Relaxed structures from a DFT study of a free-standing 0.43 nm thick (0001) film of Os (P63/mmc); 2 atomic layers

They can include metastable forms, forms that only their symmetry keeps from distorting, and reference structures, such as a clean host or a free molecule. Many lattices were held, and may come from another functional.

A film (2 Os atoms), relaxed in PBEsol:
2
Lattice="2.7405 0 0 1.3703 2.3734 0 0 0 17.2" pbc="T T F"
Os 2.741 1.582 7.602
Os 1.37 0.791 9.598

A film (2 Os atoms), relaxed in r2SCAN:
2
Lattice="2.7405 0 0 1.3703 2.3734 0 0 0 17.2" pbc="T T F"
Os 2.741 1.582 7.596
Os 1.37 0.791 9.604
